Relaxed structures from a DFT study of interstitial B at the coincidence interface of NiAl(110) with Si-terminated 3C-SiC(111)

They can include metastable forms and reference structures, such as a clean host or a free molecule. Learned potentials proposed many of the starting structures, and made any amorphous part.

A slab (Al60BC56Ni60Si56, net moment 0.9 μB), relaxed in r2SCAN with the first 48 atoms held:
233
Lattice="0 8.0993 0 -14.3177 0 0 0 0 33.24" pbc="T T F"
Si -14.271 0.016 14.029
Si -2.995 0.574 14.04
Si -0.983 2.911 14
Si -4.018 3.498 13.998
Si -13.252 5.197 14.044
Si -1.98 5.768 14.022
Si -5.034 6.35 14.031
Si -8.126 6.944 14.022
Si -6.059 1.154 14.105
Si -9.154 1.729 14.142
Si -12.248 2.318 14.051
Si -7.07 4.089 14.058
Si -10.185 4.643 14.057
Si -11.228 7.547 14.056
C -2.678 2.324 14.635
C -5.705 2.917 14.592
C -0.622 4.632 14.622
C -3.672 5.217 14.618
C -12.92 6.954 14.571
C -1.64 7.537 14.625
C -4.682 0.003 14.721
C -10.888 1.192 14.744
C -13.958 1.771 14.692
C -8.787 3.513 14.713
C -11.867 4.051 14.686
C -6.752 5.821 14.674
C -9.829 6.373 14.699
C -7.776 0.564 14.789
Al -10.721 2.905 16.445
Ni -0.546 0.825 16.458
Ni -3.714 1.017 16.47
Al -13.605 2.851 16.503
Al -2.242 3.004 16.506
Al -5.167 3.062 16.527
Ni -9.293 4.966 16.465
Al -13.447 6.874 16.506
Al -2.092 6.977 16.52
Al -7.948 3.015 16.563
Ni -12.108 4.766 16.646
Ni -0.666 4.854 16.634
Ni -3.642 5.084 16.633
Ni -6.503 5.178 16.638
Al -10.624 6.894 16.598
Al -7.863 7.052 16.592
Al -5.022 7.127 16.579
Ni -11.882 0.852 16.651
Ni -6.678 0.978 16.685
Ni -9.283 0.918 16.761
Si -4.945 0.139 5.14
Si -3.116 0.552 6.538
Si -12.215 2.282 6.512
Si -1 2.857 6.489
Si -4.126 3.402 6.512
Si -7.106 3.953 6.545
Si -10.169 4.607 6.526
Si -13.257 5.173 6.501
Si -2.04 5.742 6.479
Si -5.106 6.381 6.547
Si -8.096 6.944 6.53
Si -11.203 7.491 6.509
Si -14.301 8.069 6.487
Si -9.097 1.689 6.556
B -6.1 1.122 6.874
C -7.658 0.587 7.119
C -10.833 1.131 7.113
C -13.936 1.712 7.093
C -2.711 2.294 7.086
C -5.792 2.723 7.122
C -8.818 3.444 7.135
C -11.878 4.032 7.113
C -0.652 4.607 7.085
C -3.751 5.185 7.082
C -6.772 5.729 7.103
C -9.816 6.361 7.114
C -12.92 6.924 7.098
C -1.714 7.499 7.076
C -4.871 0.071 7.232
Si -7.786 0.564 9.03
Si -10.86 1.142 9.02
Si -13.939 1.719 8.998
Si -2.701 2.297 9.001
Si -5.766 2.858 9.029
Si -8.82 3.451 9.042
Si -11.885 4.035 9.018
Si -0.643 4.614 8.99
Si -3.722 5.19 8.995
Si -6.778 5.763 9.019
Si -9.837 6.355 9.019
Si -12.913 6.928 9.003
Si -1.678 7.504 8.991
Si -4.755 8.092 9.073
C -12.566 0.572 9.624
C -1.329 1.147 9.604
C -13.592 3.462 9.613
C -2.346 4.044 9.595
C -5.415 4.613 9.622
C -8.477 5.199 9.64
C -11.54 5.783 9.63
C -0.299 6.36 9.607
C -3.374 6.932 9.62
C -9.492 8.098 9.643
C -4.392 1.728 9.659
C -7.461 2.3 9.675
C -10.522 2.881 9.655
C -6.442 7.501 9.664
Si -9.498 0.007 11.544
Si -12.572 0.576 11.524
Si -1.327 1.154 11.503
Si -4.389 1.734 11.544
Si -13.593 3.472 11.51
Si -2.34 4.054 11.493
Si -5.406 4.625 11.521
Si -8.473 5.199 11.537
Si -11.543 5.782 11.531
Si -0.291 6.363 11.512
Si -3.357 6.939 11.519
Si -6.43 7.517 11.546
Si -7.452 2.307 11.574
Si -10.519 2.886 11.559
C -14.275 0.019 12.125
C -3.022 0.582 12.141
C -0.979 2.898 12.108
C -4.031 3.482 12.111
C -13.239 5.204 12.127
C -1.988 5.792 12.115
C -5.059 6.373 12.139
C -6.09 1.147 12.187
C -9.155 1.736 12.217
C -12.231 2.317 12.156
C -7.106 4.06 12.156
C -10.171 4.632 12.16
C -8.134 6.95 12.153
C -11.192 7.532 12.156
Al -2.14 0.927 18.433
Al -13.555 0.881 18.5
Al -5.041 0.972 18.535
Ni -0.726 2.916 18.514
Ni -6.505 3.005 18.52
Ni -3.637 2.976 18.472
Al -2.143 4.974 18.548
Ni -12.104 6.943 18.514
Ni -3.558 7.025 18.529
Ni -0.651 6.974 18.45
Ni -12.136 2.877 18.555
Ni -9.331 2.938 18.552
Al -13.569 4.924 18.568
Al -10.701 4.936 18.573
Al -7.903 4.995 18.581
Al -5.036 5.017 18.58
Ni -9.277 7.005 18.615
Ni -6.454 7.057 18.616
Al -10.705 0.898 18.679
Al -7.894 0.95 18.699
Ni -3.56 0.915 20.5
Ni -0.715 0.932 20.488
Al -2.153 2.939 20.545
Al -2.122 7.004 20.547
Ni -12.183 0.932 20.606
Ni -6.421 0.907 20.625
Al -13.605 2.937 20.57
Al -10.736 2.947 20.616
Al -5.011 2.948 20.569
Al -7.873 2.956 20.614
Ni -12.17 4.962 20.578
Ni -9.306 4.975 20.59
Ni -6.436 4.981 20.588
Ni -3.564 4.97 20.579
Ni -0.712 4.967 20.574
Al -13.594 6.995 20.558
Al -10.743 6.986 20.622
Al -7.868 6.994 20.647
Al -4.986 7.004 20.597
Ni -9.306 0.918 20.698
Al -13.625 0.92 22.588
Al -10.759 0.921 22.644
Al -7.849 0.92 22.649
Al -4.974 0.92 22.598
Al -2.138 0.919 22.558
Ni -12.186 2.946 22.64
Ni -9.305 2.933 22.647
Ni -6.418 2.935 22.627
Ni -3.56 2.95 22.608
Ni -0.718 2.95 22.619
Al -13.601 4.973 22.6
Al -10.741 4.971 22.615
Al -7.868 4.966 22.619
Al -4.998 4.965 22.605
Al -2.138 4.969 22.596
Ni -12.189 7.005 22.632
Ni -3.557 6.986 22.626
Ni -0.717 6.988 22.606
Ni -9.308 7.006 22.664
Ni -6.415 6.991 22.657
Ni -12.192 0.921 24.631
Ni -9.305 0.917 24.642
Ni -6.412 0.916 24.634
Ni -3.555 0.919 24.605
Ni -0.723 0.92 24.603
Al -13.61 2.943 24.646
Al -7.86 2.946 24.649
Al -4.993 2.945 24.638
Al -2.143 2.944 24.635
Ni -12.179 4.963 24.621
Ni -9.304 4.969 24.619
Ni -6.425 4.975 24.621
Ni -3.563 4.972 24.621
Ni -0.715 4.962 24.621
Al -13.609 6.991 24.64
Al -2.135 6.993 24.637
Al -10.741 2.945 24.654
Al -10.748 6.991 24.656
Al -7.863 6.992 24.663
Al -4.987 6.994 24.653
Ni -12.178 2.939 26.561
Ni -9.299 2.94 26.556
Ni -6.424 2.945 26.555
Ni -3.568 2.946 26.553
Ni -0.72 2.944 26.558
Ni -12.181 6.993 26.56
Ni -9.308 6.996 26.562
Ni -6.423 6.997 26.565
Ni -3.558 6.992 26.561
Ni -0.713 6.99 26.557
Al -13.612 0.918 26.748
Al -10.743 0.919 26.747
Al -7.861 0.92 26.745
Al -4.988 0.92 26.746
Al -2.14 0.919 26.744
Al -13.6 4.966 26.744
Al -10.736 4.967 26.742
Al -7.867 4.968 26.741
Al -5 4.969 26.743
Al -2.141 4.968 26.743

A slab (Al60BC56Ni60Si56, net moment 1.9 μB), relaxed in r2SCAN with the first 48 atoms held:
233
Lattice="0 8.0993 0 -14.3177 0 0 0 0 33.24" pbc="T T F"
Si -14.271 0.016 14.029
Si -2.995 0.574 14.04
Si -0.983 2.911 14
Si -4.018 3.498 13.998
Si -13.252 5.197 14.044
Si -1.98 5.768 14.022
Si -5.034 6.35 14.031
Si -8.126 6.944 14.022
Si -6.059 1.154 14.105
Si -9.154 1.729 14.142
Si -12.248 2.318 14.051
Si -7.07 4.089 14.058
Si -10.185 4.643 14.057
Si -11.228 7.547 14.056
C -2.678 2.324 14.635
C -5.705 2.917 14.592
C -0.622 4.632 14.622
C -3.672 5.217 14.618
C -12.92 6.954 14.571
C -1.64 7.537 14.625
C -4.682 0.003 14.721
C -10.888 1.192 14.744
C -13.958 1.771 14.692
C -8.787 3.513 14.713
C -11.867 4.051 14.686
C -6.752 5.821 14.674
C -9.829 6.373 14.699
C -7.776 0.564 14.789
Al -10.721 2.905 16.445
Ni -0.546 0.825 16.458
Ni -3.714 1.017 16.47
Al -13.605 2.851 16.503
Al -2.242 3.004 16.506
Al -5.167 3.062 16.527
Ni -9.293 4.966 16.465
Al -13.447 6.874 16.506
Al -2.092 6.977 16.52
Al -7.948 3.015 16.563
Ni -12.108 4.766 16.646
Ni -0.666 4.854 16.634
Ni -3.642 5.084 16.633
Ni -6.503 5.178 16.638
Al -10.624 6.894 16.598
Al -7.863 7.052 16.592
Al -5.022 7.127 16.579
Ni -11.882 0.852 16.651
Ni -6.678 0.978 16.685
Ni -9.283 0.918 16.761
Si -3.042 0.544 6.502
Si -6.114 1.131 6.514
Si -9.178 1.706 6.527
Si -12.237 2.282 6.518
Si -0.994 2.859 6.505
Si -4.072 3.437 6.508
Si -7.138 4.016 6.524
Si -10.189 4.599 6.529
Si -13.256 5.172 6.512
Si -2.015 5.748 6.5
Si -5.09 6.333 6.505
Si -8.151 6.918 6.52
Si -11.214 7.49 6.52
Si -14.284 8.065 6.506
C -7.808 0.56 7.126
C -10.874 1.133 7.127
C -13.941 1.711 7.104
C -2.697 2.289 7.098
C -5.767 2.871 7.121
C -8.83 3.446 7.137
C -11.889 4.025 7.121
C -0.642 4.603 7.099
C -3.718 5.184 7.096
C -6.787 5.763 7.113
C -9.846 6.344 7.125
C -12.914 6.918 7.111
C -1.67 7.493 7.096
C -4.743 8.077 7.102
Si -7.803 0.567 9.029
Si -10.869 1.142 9.028
Si -13.94 1.717 9.008
Si -2.695 2.296 9.002
Si -5.763 2.876 9.024
Si -8.825 3.453 9.039
Si -11.887 4.032 9.025
Si -0.64 4.612 9.001
Si -3.713 5.192 9.001
Si -6.781 5.771 9.016
Si -9.844 6.352 9.027
Si -12.912 6.925 9.014
Si -1.666 7.501 9.001
Si -4.737 8.083 9.007
C -12.57 0.569 9.635
C -1.327 1.146 9.613
C -4.396 1.723 9.628
C -13.591 3.458 9.622
C -2.342 4.042 9.605
C -5.413 4.624 9.626
C -8.479 5.201 9.643
C -11.542 5.779 9.639
C -0.294 6.355 9.62
C -3.368 6.934 9.616
C -6.436 7.513 9.633
C -7.46 2.304 9.662
C -10.523 2.88 9.66
C -9.501 8.096 9.651
Si -9.499 0.006 11.547
Si -12.574 0.575 11.53
Si -1.327 1.154 11.507
Si -4.392 1.73 11.529
Si -13.593 3.47 11.516
Si -2.34 4.053 11.497
Si -5.405 4.628 11.521
Si -8.472 5.2 11.537
Si -11.544 5.78 11.537
Si -0.29 6.361 11.52
Si -3.358 6.942 11.515
Si -6.425 7.523 11.53
Si -7.451 2.308 11.568
Si -10.519 2.886 11.562
C -14.276 0.018 12.13
C -3.024 0.584 12.138
C -0.979 2.897 12.112
C -4.033 3.479 12.106
C -13.238 5.202 12.133
C -1.99 5.793 12.117
C -5.059 6.376 12.136
C -8.129 6.953 12.148
C -6.089 1.149 12.181
C -9.153 1.736 12.216
C -12.23 2.316 12.159
C -7.105 4.06 12.155
C -10.17 4.632 12.162
C -11.192 7.53 12.16
Al -2.139 0.924 18.436
Al -13.561 0.879 18.502
Al -5.035 0.97 18.536
Ni -9.332 2.938 18.55
Ni -0.729 2.915 18.509
Ni -6.5 3.006 18.517
Ni -3.634 2.975 18.468
Ni -12.113 6.942 18.514
Ni -3.553 7.023 18.543
Ni -0.657 6.974 18.462
Ni -12.143 2.877 18.551
Al -13.577 4.926 18.57
Al -10.706 4.936 18.571
Al -7.9 4.995 18.579
Al -5.029 5.018 18.583
Al -2.143 4.976 18.552
Ni -9.277 7.005 18.611
Ni -6.444 7.056 18.617
Al -10.71 0.898 18.675
Al -7.89 0.949 18.695
Ni -3.553 0.921 20.511
Ni -0.724 0.938 20.499
Al -2.153 2.94 20.543
Ni -12.197 0.93 20.602
Ni -6.408 0.904 20.622
Al -13.61 2.937 20.564
Al -10.744 2.947 20.602
Al -5.008 2.95 20.562
Al -7.869 2.956 20.6
Ni -12.183 4.965 20.577
Ni -9.308 4.974 20.578
Ni -6.426 4.984 20.586
Ni -3.554 4.969 20.594
Ni -0.722 4.966 20.589
Al -13.612 6.995 20.575
Al -10.748 6.985 20.607
Al -7.866 6.994 20.633
Al -4.969 7.003 20.614
Al -2.122 7.005 20.58
Ni -9.308 0.919 20.683
Al -13.634 0.914 22.598
Al -10.762 0.92 22.624
Al -7.85 0.919 22.629
Al -4.968 0.915 22.608
Al -2.139 0.915 22.599
Ni -12.194 2.945 22.619
Ni -9.306 2.932 22.615
Ni -6.413 2.934 22.606
Ni -3.557 2.948 22.584
Ni -0.724 2.949 22.595
Al -13.611 4.975 22.611
Al -10.745 4.969 22.596
Al -7.868 4.964 22.6
Al -4.99 4.967 22.615
Al -2.139 4.972 22.64
Ni -12.184 7.004 22.614
Ni -9.309 7.004 22.633
Ni -6.424 6.988 22.637
Ni -3.538 6.986 22.696
Ni -0.739 6.986 22.677
Ni -12.174 0.925 24.62
Ni -9.307 0.916 24.618
Ni -6.435 0.921 24.623
Al -13.599 2.94 24.629
Al -10.73 2.942 24.614
Al -7.875 2.943 24.609
Al -5.008 2.942 24.622
Al -2.144 2.94 24.628
Ni -12.161 4.953 24.612
Ni -9.306 4.964 24.595
Ni -6.445 4.964 24.61
Al -13.562 6.989 24.621
Al -10.734 6.988 24.622
Al -7.881 6.989 24.627
Al -5.038 6.991 24.632
Ni -3.569 0.903 24.656
Ni -0.712 0.904 24.653
Ni -3.579 4.98 24.672
Ni -0.703 4.973 24.673
Al -2.137 6.989 24.8
Ni -12.107 2.935 26.542
Ni -9.302 2.936 26.532
Ni -6.498 2.941 26.535
Ni -3.604 2.941 26.531
Ni -0.687 2.939 26.537
Ni -9.307 6.993 26.547
Ni -12.099 6.988 26.558
Ni -6.507 6.992 26.562
Al -10.715 0.916 26.749
Al -7.893 0.918 26.746
Al -10.708 4.961 26.742
Al -7.898 4.963 26.74
Ni -3.895 6.988 26.705
Ni -0.385 6.984 26.698
Al -13.53 0.971 26.767
Al -5.077 0.974 26.765
Al -2.143 0.988 26.777
Al -13.518 4.903 26.764
Al -5.086 4.908 26.763
Al -2.143 4.89 26.78
B -2.139 6.988 27.284

A slab (Al60BC56Ni60Si56, net moment 10.6 μB), relaxed in r2SCAN with the first 48 atoms held:
233
Lattice="0 8.0993 0 -14.3177 0 0 0 0 33.24" pbc="T T F"
Si -14.271 0.016 14.029
Si -2.995 0.574 14.04
Si -0.983 2.911 14
Si -4.018 3.498 13.998
Si -13.252 5.197 14.044
Si -1.98 5.768 14.022
Si -5.034 6.35 14.031
Si -8.126 6.944 14.022
Si -6.059 1.154 14.105
Si -9.154 1.729 14.142
Si -12.248 2.318 14.051
Si -7.07 4.089 14.058
Si -10.185 4.643 14.057
Si -11.228 7.547 14.056
C -2.678 2.324 14.635
C -5.705 2.917 14.592
C -0.622 4.632 14.622
C -3.672 5.217 14.618
C -12.92 6.954 14.571
C -1.64 7.537 14.625
C -4.682 0.003 14.721
C -10.888 1.192 14.744
C -13.958 1.771 14.692
C -8.787 3.513 14.713
C -11.867 4.051 14.686
C -6.752 5.821 14.674
C -9.829 6.373 14.699
C -7.776 0.564 14.789
Al -10.721 2.905 16.445
Ni -0.546 0.825 16.458
Ni -3.714 1.017 16.47
Al -13.605 2.851 16.503
Al -2.242 3.004 16.506
Al -5.167 3.062 16.527
Ni -9.293 4.966 16.465
Al -13.447 6.874 16.506
Al -2.092 6.977 16.52
Al -7.948 3.015 16.563
Ni -12.108 4.766 16.646
Ni -0.666 4.854 16.634
Ni -3.642 5.084 16.633
Ni -6.503 5.178 16.638
Al -10.624 6.894 16.598
Al -7.863 7.052 16.592
Al -5.022 7.127 16.579
Ni -11.882 0.852 16.651
Ni -6.678 0.978 16.685
Ni -9.283 0.918 16.761
B -9.848 6.345 5.54
Si -3.041 0.544 6.497
Si -6.119 1.123 6.502
Si -9.178 1.722 6.495
Si -12.227 2.282 6.5
Si -0.991 2.858 6.5
Si -4.073 3.435 6.501
Si -7.136 4.019 6.497
Si -10.18 4.662 6.533
Si -13.257 5.171 6.488
Si -2.017 5.751 6.494
Si -5.101 6.336 6.492
Si -8.219 6.9 6.526
Si -11.164 7.454 6.527
Si -14.271 8.065 6.493
C -7.826 0.552 7.095
C -10.863 1.122 7.099
C -13.933 1.712 7.097
C -2.697 2.289 7.094
C -5.772 2.866 7.109
C -8.835 3.467 7.107
C -11.877 4.034 7.093
C -0.643 4.604 7.092
C -3.726 5.185 7.088
C -6.809 5.77 7.086
C -12.893 6.914 7.084
C -1.662 7.495 7.088
C -4.744 8.076 7.098
C -9.852 6.345 7.352
Si -7.811 0.563 9.016
Si -10.863 1.137 9.017
Si -13.935 1.716 9.002
Si -2.695 2.296 8.999
Si -5.766 2.876 9.015
Si -8.826 3.463 9.024
Si -11.882 4.038 9.015
Si -0.638 4.612 8.996
Si -3.716 5.192 8.995
Si -6.792 5.773 9.006
Si -12.902 6.921 9.005
Si -1.664 7.501 8.996
Si -4.739 8.083 9.003
Si -9.846 6.352 9.135
C -12.565 0.568 9.625
C -1.324 1.147 9.607
C -4.397 1.724 9.623
C -7.464 2.304 9.644
C -10.521 2.881 9.644
C -13.587 3.459 9.612
C -2.342 4.043 9.599
C -5.418 4.625 9.614
C -0.289 6.356 9.61
C -3.367 6.935 9.61
C -6.44 7.514 9.624
C -9.498 0.012 9.683
C -8.469 5.192 9.676
C -11.555 5.773 9.674
Si -12.571 0.574 11.525
Si -1.326 1.154 11.504
Si -4.392 1.73 11.525
Si -13.592 3.47 11.512
Si -2.339 4.054 11.494
Si -5.406 4.628 11.515
Si -0.289 6.362 11.516
Si -3.358 6.942 11.511
Si -6.427 7.522 11.525
Si -9.497 0.017 11.563
Si -7.452 2.308 11.561
Si -10.518 2.888 11.555
Si -8.464 5.193 11.553
Si -11.555 5.776 11.554
C -14.275 0.018 12.127
C -3.024 0.584 12.135
C -0.978 2.897 12.108
C -4.032 3.479 12.102
C -13.246 5.199 12.14
C -1.989 5.794 12.113
C -5.06 6.377 12.132
C -6.09 1.149 12.175
C -9.152 1.744 12.221
C -12.229 2.316 12.155
C -7.099 4.055 12.16
C -10.17 4.631 12.166
C -8.128 6.953 12.152
C -11.193 7.531 12.165
Al -2.141 0.927 18.433
Al -13.555 0.882 18.5
Al -5.041 0.972 18.535
Ni -0.726 2.916 18.514
Ni -6.505 3.006 18.52
Ni -3.637 2.977 18.472
Al -2.143 4.974 18.548
Ni -12.105 6.944 18.514
Ni -3.558 7.025 18.529
Ni -0.651 6.975 18.45
Ni -12.136 2.877 18.555
Ni -9.331 2.939 18.553
Al -13.569 4.924 18.568
Al -10.701 4.937 18.573
Al -7.903 4.995 18.582
Al -5.036 5.017 18.58
Ni -9.277 7.005 18.615
Ni -6.454 7.057 18.616
Al -10.706 0.898 18.679
Al -7.895 0.95 18.699
Ni -3.561 0.916 20.5
Ni -0.716 0.933 20.488
Al -2.154 2.939 20.545
Al -2.122 7.004 20.547
Ni -12.184 0.932 20.606
Ni -6.421 0.907 20.625
Al -13.606 2.937 20.571
Al -10.736 2.947 20.617
Al -5.012 2.948 20.569
Al -7.874 2.957 20.614
Ni -12.17 4.962 20.579
Ni -9.307 4.976 20.59
Ni -6.437 4.981 20.589
Ni -3.565 4.97 20.58
Ni -0.712 4.967 20.574
Al -13.594 6.995 20.559
Al -10.743 6.986 20.622
Al -7.868 6.994 20.647
Al -4.986 7.004 20.597
Ni -9.306 0.917 20.699
Al -13.625 0.92 22.589
Al -10.76 0.921 22.644
Al -7.85 0.92 22.65
Al -4.975 0.92 22.598
Al -2.139 0.919 22.558
Ni -12.187 2.946 22.64
Ni -9.305 2.933 22.648
Ni -6.419 2.935 22.628
Ni -3.561 2.95 22.608
Ni -0.719 2.95 22.619
Al -13.602 4.973 22.6
Al -10.741 4.971 22.615
Al -7.868 4.966 22.619
Al -4.998 4.965 22.605
Al -2.138 4.969 22.596
Ni -12.19 7.005 22.632
Ni -3.557 6.986 22.627
Ni -0.718 6.988 22.606
Ni -9.308 7.006 22.664
Ni -6.416 6.991 22.657
Ni -12.193 0.921 24.632
Ni -9.305 0.917 24.642
Ni -6.412 0.916 24.635
Ni -3.556 0.919 24.606
Ni -0.724 0.92 24.604
Al -13.611 2.943 24.646
Al -7.86 2.946 24.65
Al -4.994 2.945 24.638
Al -2.144 2.944 24.635
Ni -12.18 4.963 24.622
Ni -9.305 4.969 24.619
Ni -6.426 4.975 24.622
Ni -3.564 4.972 24.621
Ni -0.716 4.962 24.621
Al -13.61 6.991 24.641
Al -2.135 6.993 24.637
Al -10.742 2.945 24.654
Al -10.749 6.991 24.656
Al -7.864 6.992 24.663
Al -4.988 6.994 24.653
Ni -12.179 2.939 26.561
Ni -9.3 2.94 26.556
Ni -6.425 2.945 26.555
Ni -3.569 2.946 26.553
Ni -0.721 2.944 26.558
Ni -12.182 6.993 26.561
Ni -9.308 6.997 26.563
Ni -6.424 6.997 26.566
Ni -3.559 6.992 26.561
Ni -0.714 6.991 26.557
Al -13.613 0.918 26.748
Al -10.744 0.919 26.747
Al -7.862 0.92 26.746
Al -4.989 0.92 26.747
Al -2.141 0.919 26.744
Al -13.601 4.966 26.744
Al -10.737 4.967 26.742
Al -7.868 4.969 26.741
Al -5.001 4.969 26.743
Al -2.141 4.968 26.744

A slab (Al60BC56Ni60Si56, net moment 13.5 μB), relaxed in r2SCAN with the first 48 atoms held:
233
Lattice="0 8.0993 0 -14.3177 0 0 0 0 33.24" pbc="T T F"
Si -14.271 0.016 14.029
Si -2.995 0.574 14.04
Si -0.983 2.911 14
Si -4.018 3.498 13.998
Si -13.252 5.197 14.044
Si -1.98 5.768 14.022
Si -5.034 6.35 14.031
Si -8.126 6.944 14.022
Si -6.059 1.154 14.105
Si -9.154 1.729 14.142
Si -12.248 2.318 14.051
Si -7.07 4.089 14.058
Si -10.185 4.643 14.057
Si -11.228 7.547 14.056
C -2.678 2.324 14.635
C -5.705 2.917 14.592
C -0.622 4.632 14.622
C -3.672 5.217 14.618
C -12.92 6.954 14.571
C -1.64 7.537 14.625
C -4.682 0.003 14.721
C -10.888 1.192 14.744
C -13.958 1.771 14.692
C -8.787 3.513 14.713
C -11.867 4.051 14.686
C -6.752 5.821 14.674
C -9.829 6.373 14.699
C -7.776 0.564 14.789
Al -10.721 2.905 16.445
Ni -0.546 0.825 16.458
Ni -3.714 1.017 16.47
Al -13.605 2.851 16.503
Al -2.242 3.004 16.506
Al -5.167 3.062 16.527
Ni -9.293 4.966 16.465
Al -13.447 6.874 16.506
Al -2.092 6.977 16.52
Al -7.948 3.015 16.563
Ni -12.108 4.766 16.646
Ni -0.666 4.854 16.634
Ni -3.642 5.084 16.633
Ni -6.503 5.178 16.638
Al -10.624 6.894 16.598
Al -7.863 7.052 16.592
Al -5.022 7.127 16.579
Ni -11.882 0.852 16.651
Ni -6.678 0.978 16.685
Ni -9.283 0.918 16.761
Si -3.042 0.544 6.5
Si -6.113 1.128 6.512
Si -9.175 1.708 6.521
Si -12.237 2.284 6.515
Si -0.993 2.858 6.503
Si -4.07 3.438 6.506
Si -7.135 4.019 6.519
Si -10.193 4.599 6.524
Si -13.256 5.174 6.51
Si -2.016 5.751 6.498
Si -5.09 6.333 6.503
Si -8.154 6.916 6.517
Si -11.215 7.493 6.516
Si -14.284 8.065 6.504
C -7.809 0.558 7.125
C -10.872 1.135 7.125
C -13.941 1.709 7.106
C -2.697 2.289 7.099
C -5.767 2.87 7.12
C -8.83 3.448 7.134
C -11.891 4.025 7.123
C -0.644 4.603 7.098
C -3.719 5.183 7.097
C -6.787 5.764 7.114
C -9.85 6.344 7.125
C -12.915 6.918 7.112
C -1.67 7.495 7.097
C -4.742 8.076 7.104
Si -7.803 0.566 9.028
Si -10.869 1.142 9.027
Si -13.94 1.716 9.009
Si -2.695 2.296 9.003
Si -5.763 2.875 9.024
Si -8.824 3.454 9.037
Si -11.888 4.032 9.027
Si -0.64 4.611 9.002
Si -3.714 5.191 9.002
Si -6.781 5.771 9.017
Si -9.845 6.351 9.027
Si -12.912 6.924 9.015
Si -1.667 7.501 9.002
Si -4.737 8.082 9.008
C -12.569 0.569 9.634
C -1.327 1.146 9.613
C -4.396 1.723 9.628
C -13.592 3.458 9.622
C -2.342 4.041 9.605
C -5.414 4.623 9.625
C -8.479 5.201 9.642
C -11.542 5.778 9.64
C -0.294 6.355 9.619
C -3.367 6.933 9.616
C -6.436 7.513 9.633
C -9.501 8.096 9.649
C -7.46 2.303 9.659
C -10.522 2.881 9.658
Si -9.499 0.006 11.547
Si -12.573 0.575 11.53
Si -1.327 1.154 11.508
Si -4.392 1.73 11.529
Si -13.593 3.47 11.517
Si -2.339 4.053 11.498
Si -5.406 4.628 11.521
Si -8.472 5.2 11.536
Si -11.544 5.78 11.538
Si -0.29 6.361 11.52
Si -3.358 6.941 11.515
Si -6.425 7.523 11.53
Si -7.451 2.308 11.567
Si -10.519 2.886 11.561
C -14.276 0.018 12.13
C -3.024 0.584 12.137
C -0.978 2.897 12.111
C -4.033 3.478 12.106
C -13.239 5.202 12.132
C -1.989 5.793 12.116
C -5.059 6.376 12.135
C -8.129 6.953 12.147
C -6.089 1.149 12.18
C -9.153 1.736 12.214
C -12.23 2.316 12.158
C -7.105 4.06 12.154
C -10.169 4.632 12.162
C -11.192 7.53 12.16
Al -2.135 0.929 18.43
Al -13.549 0.882 18.502
Al -5.045 0.974 18.532
Ni -12.133 2.879 18.55
Ni -9.335 2.943 18.547
Ni -0.718 2.916 18.511
Ni -6.512 3.008 18.517
Ni -3.637 2.979 18.469
Al -2.138 4.976 18.544
Ni -12.102 6.946 18.524
Ni -3.556 7.027 18.523
Ni -0.643 6.975 18.45
Al -13.563 4.928 18.569
Al -10.704 4.942 18.576
Al -7.91 5 18.582
Al -5.04 5.02 18.576
Ni -9.284 7.009 18.628
Ni -6.465 7.059 18.617
Al -10.707 0.899 18.683
Al -7.902 0.952 18.701
Ni -3.559 0.922 20.488
Ni -0.702 0.936 20.487
Al -2.147 2.944 20.53
Al -2.116 7.01 20.531
Ni -12.172 0.941 20.619
Ni -6.434 0.909 20.622
Al -13.599 2.941 20.564
Al -10.736 2.951 20.615
Al -7.88 2.96 20.608
Al -5.018 2.953 20.553
Ni -12.161 4.964 20.59
Ni -9.317 4.975 20.6
Ni -6.449 4.989 20.584
Ni -3.564 4.974 20.565
Ni -0.699 4.974 20.569
Al -13.577 7.001 20.573
Al -10.745 6.991 20.65
Al -4.989 7.01 20.58
Ni -9.32 0.921 20.71
Al -7.886 6.999 20.662
Al -2.135 0.929 22.539
Al -13.613 0.925 22.599
Al -4.975 0.929 22.577
Ni -9.311 2.943 22.627
Ni -6.425 2.943 22.604
Ni -12.18 2.956 22.617
Ni -3.559 2.959 22.574
Ni -0.711 2.959 22.596
Al -13.592 4.985 22.609
Al -7.878 4.977 22.627
Al -4.998 4.972 22.584
Al -2.135 4.977 22.576
Ni -6.407 6.999 22.633
Ni -3.556 6.994 22.592
Ni -0.723 6.998 22.584
Al -10.759 0.927 22.687
Al -7.859 0.925 22.656
Al -10.741 4.983 22.657
Ni -12.165 7.012 22.695
Ni -9.332 7.014 22.724
Ni -6.393 0.935 24.62
Ni -3.555 0.932 24.581
Ni -0.74 0.939 24.592
Al -13.621 2.954 24.628
Al -7.845 2.958 24.632
Al -4.98 2.956 24.596
Al -2.155 2.955 24.594
Ni -6.406 4.978 24.606
Ni -3.563 4.981 24.596
Ni -0.733 4.966 24.609
Al -13.659 7.002 24.616
Al -7.813 7.003 24.636
Al -4.973 7.005 24.615
Al -2.15 7.003 24.601
Ni -12.204 0.917 24.684
Ni -9.288 0.917 24.692
Al -10.741 2.956 24.652
Ni -12.19 4.988 24.672
Ni -9.291 4.994 24.67
Al -10.745 7.004 24.808
Ni -12.216 2.953 26.541
Ni -9.259 2.955 26.536
Ni -6.354 2.958 26.532
Ni -3.568 2.959 26.525
Ni -0.787 2.957 26.536
Ni -3.562 7.005 26.541
Ni -0.792 7.004 26.548
Ni -6.349 7.011 26.557
Al -4.961 0.934 26.743
Al -2.17 0.933 26.742
Al -4.972 4.981 26.74
Al -2.169 4.98 26.742
Ni -12.497 7.007 26.687
Ni -8.974 7.01 26.701
Al -13.695 0.986 26.765
Al -10.74 1.01 26.785
Al -7.774 0.989 26.764
Al -13.684 4.925 26.76
Al -10.736 4.902 26.778
Al -7.779 4.927 26.757
B -10.738 7.006 27.267
